Relaxed structures from a DFT study of gaseous RuO2F2; name: difluorodioxoruthenium

They can include metastable forms and fragments. An ion may have rearranged or come apart. Learned potentials proposed many of the starting structures.

The neutral form of RuO2F2 (2 F, 2 O and 1 Ru atoms, singlet), relaxed in ωB97X-D3(BJ):
5
pbc="F F F"
Ru -0.121 0.197 0.057
O -0.091 1.429 -1.017
O -0.914 0.202 1.486
F 1.59 -0.445 0.303
F -0.463 -1.383 -0.829

The cation of RuO2F2 (2 F, 2 O and 1 Ru atoms, charge +1, doublet), relaxed in ωB97X-D3(BJ):
5
pbc="F F F"
Ru 0.016 -0.052 -0.11
O 0.565 -1.562 -0.266
O -0.312 0.74 -1.478
F 1.136 0.902 0.891
F -1.404 -0.028 0.962

The anion of RuO2F2 (2 F, 2 O and 1 Ru atoms, charge -1, doublet), relaxed in ωB97X-D3(BJ):
5
pbc="F F F"
Ru -0.108 0.176 0.054
O -0.159 1.54 -0.95
O -0.956 0.255 1.519
F 1.66 -0.518 0.268
F -0.437 -1.453 -0.892
